Relaxed point defects in MoC (I41md)

Each is one defect in a periodic cell, named by the atoms that it adds and removes. Nearby atoms may have rearranged, and its site needn't be the most stable one. Unless it was free, the lattice is the bulk crystal's, which may come from another functional.

Cu in place of one Mo atom (C34CuMo33), relaxed in LDA:
68
Lattice="-7.0876 4.2525 -4.9806 -4.2525 -7.0876 -4.9806 -4.2525 -7.0876 4.9806" pbc="T T T"
C -9.896 -2.836 -8.222
Mo -8.508 -4.251 -7.467
Mo -11.341 -4.249 -7.469
C -14.109 -8.454 -5.844
C -11.34 -5.662 -5.811
C -8.496 -5.674 -5.796
C -5.73 -5.622 -5.84
C -8.496 -2.834 -5.791
C -8.493 0.007 -5.806
Mo -12.757 -7.082 -4.992
Mo -9.911 -7.086 -4.981
Mo -7.042 -7.09 -4.977
Cu -4.253 -7.088 -4.964
Mo -9.921 -4.249 -4.976
Mo -7.086 -4.249 -4.984
Mo -9.919 -1.418 -4.978
Mo -7.084 -1.407 -4.977
Mo -7.086 1.462 -4.991
C -11.345 -9.928 -3.312
C -8.512 -9.905 -3.321
C -11.333 -7.105 -3.321
C -8.501 -7.082 -3.312
C -5.665 -4.255 -3.306
C -11.343 -4.25 -3.311
C -8.518 -4.244 -3.313
C -8.508 -1.421 -3.314
C -5.67 -1.418 -3.31
C -8.496 1.424 -3.31
C -5.675 1.42 -3.306
C -5.697 -7.086 -3.241
Mo -9.926 -11.342 -2.496
Mo -12.756 -8.504 -2.487
Mo -9.923 -8.505 -2.494
Mo -7.089 -8.506 -2.487
Mo -12.758 -5.668 -2.496
Mo -9.919 -5.668 -2.496
Mo -7.085 -5.672 -2.487
Mo -4.251 -5.674 -2.489
Mo -9.924 -2.834 -2.459
Mo -7.092 -2.834 -2.485
Mo -4.256 -2.839 -2.492
Mo -7.084 0.004 -2.492
Mo -4.248 -0.001 -2.485
C -9.863 -4.301 -0.859
C -1.483 -1.468 -0.863
C -9.918 -9.928 -0.822
C -7.099 -9.93 -0.826
C -9.928 -7.082 -0.822
C -7.096 -7.089 -0.81
C -4.253 -7.088 -0.805
C -4.252 -4.261 -0.831
C -7.097 -4.249 -0.815
C -7.091 -1.423 -0.817
C -4.249 -1.412 -0.817
Mo -8.506 -11.384 -0.01
Mo -8.509 -8.516 0.003
Mo -5.674 -8.504 0.002
Mo -8.507 -5.674 -0.004
Mo -5.672 -5.673 0.004
Mo -8.551 -2.833 0.003
Mo -5.682 -2.836 -0.001
Mo -2.835 -2.84 -0.011
C -7.096 -11.346 1.671
C -7.084 -8.502 1.667
C -7.075 -5.679 1.667
C -4.25 -5.673 1.67
Mo -5.668 -7.088 2.522
Mo -2.835 -4.255 2.484

Cu in place of one C atom (C33CuMo34), relaxed in LDA:
68
Lattice="-7.0876 4.2525 -4.9806 -4.2525 -7.0876 -4.9806 -4.2525 -7.0876 4.9806" pbc="T T T"
C -9.944 -2.835 -8.299
Mo -11.339 -4.353 -7.593
Mo -8.525 -4.248 -7.459
C -14.176 -8.504 -5.809
C -11.338 -5.684 -5.817
C -8.486 -5.687 -5.79
C -5.674 -5.666 -5.808
C -8.529 -2.834 -5.766
C -8.488 0.012 -5.798
Mo -12.755 -7.096 -4.979
Mo -9.921 -7.098 -4.974
Mo -7.081 -7.089 -4.977
Mo -7.088 -4.251 -4.974
Mo -7.084 -1.42 -4.975
Mo -7.082 1.408 -5
Mo -9.874 -4.343 -4.93
Mo -9.875 -1.331 -4.933
C -11.355 -9.917 -3.299
C -8.504 -9.914 -3.304
C -11.341 -7.096 -3.304
C -8.49 -7.093 -3.299
C -5.649 -7.088 -3.318
C -11.337 -4.264 -3.322
C -8.487 -4.263 -3.288
C -5.692 -4.211 -3.332
C -8.493 -1.423 -3.294
C -5.67 -1.418 -3.31
C -8.524 1.378 -3.332
C -5.648 1.376 -3.332
Mo -4.253 -5.569 -2.612
Mo -9.93 -11.327 -2.475
Mo -12.774 -8.506 -2.482
Mo -9.923 -8.505 -2.484
Mo -7.071 -8.504 -2.482
Mo -12.752 -5.671 -2.479
Mo -9.915 -5.683 -2.475
Mo -7.068 -5.674 -2.478
Mo -9.925 -2.839 -2.488
Mo -7.091 -2.833 -2.481
Mo -4.254 -2.816 -2.487
Mo -7.086 -0.019 -2.487
Mo -4.25 -0.002 -2.481
Cu -4.253 -7.088 -0.924
C -9.928 -9.916 -0.822
C -7.104 -9.934 -0.818
C -9.917 -7.094 -0.822
C -7.064 -7.089 -0.785
C -9.919 -4.257 -0.828
C -7.106 -4.236 -0.81
C -4.255 -4.239 -0.836
C -7.089 -1.422 -0.811
C -4.251 -1.413 -0.811
C -1.416 -1.418 -0.828
Mo -8.511 -11.331 -0.019
Mo -5.717 -8.592 0.048
Mo -8.508 -8.502 0.006
Mo -8.505 -5.672 0.006
Mo -8.511 -2.833 0.004
Mo -5.672 -2.825 0.006
Mo -2.838 -2.827 0.001
Mo -5.718 -5.58 0.051
C -7.069 -11.301 1.649
C -7.099 -8.5 1.687
C -7.106 -5.659 1.693
C -4.255 -5.659 1.659
Mo -5.668 -7.084 2.493
Mo -2.84 -4.252 2.502
Mo -4.253 -7.088 4.962
